Hexagonal Cr3Te2Se from first principles

Cr3Te2Se was built from V3Te2Se (P-6m2; itself a randomly generated crystal) by replacing V by Cr.

Method
VASP relaxed the cell in PBEsol, with PBE PAW potentials (Cr_pv, Se, Te), a 500 eV cutoff, Gaussian smearing of 0.1 eV.

Computing times, on virtual CPUs of a shared server
Method | k-points | One run
PBEsol (VASP) | 12×12×4 | 3.8 min on 2 CPUs
One run is the wall time to compute the 6-atom cell from scratch, at fixed geometry with those k-points, plus any analysis of its bands, orbitals and charges, which differs between methods.

The density of states is a broadened average over interpolated bands, and can be 20% or more from the value at the Fermi level itself. Bulk Cr3Te2Se was computed with parallel spins. At its relaxed geometry under PBEsol, one antiparallel start ends about 225 meV per magnetic atom higher, and no other order was tried.

Structure
The crystal is hexagonal, P-6m2 (No. 187), with a = 3.805 Å, c = 9.999 Å. Its sites are Cr 2h (1/3, 2/3, 0.149), 1b (0, 0, 1/2); Se 1a (0, 0, 0); Te 2i (2/3, 1/3, 0.316).

Properties
Property | PBEsol
Formation energy (eV/atom) | 0.069
Spin moment per atom (μB) | 1.96
Volume per atom (Å³) | 20.89
Density of states at E_F (states/eV per atom) | 0.46

It has no band gap in PBEsol, and the states at the Fermi level are mainly Cr d. The machine-learned potential SevenNet-l3i5 has no result, as it relaxes the parent to another structure.

Stability
In PBEsol it is unstable against its elements.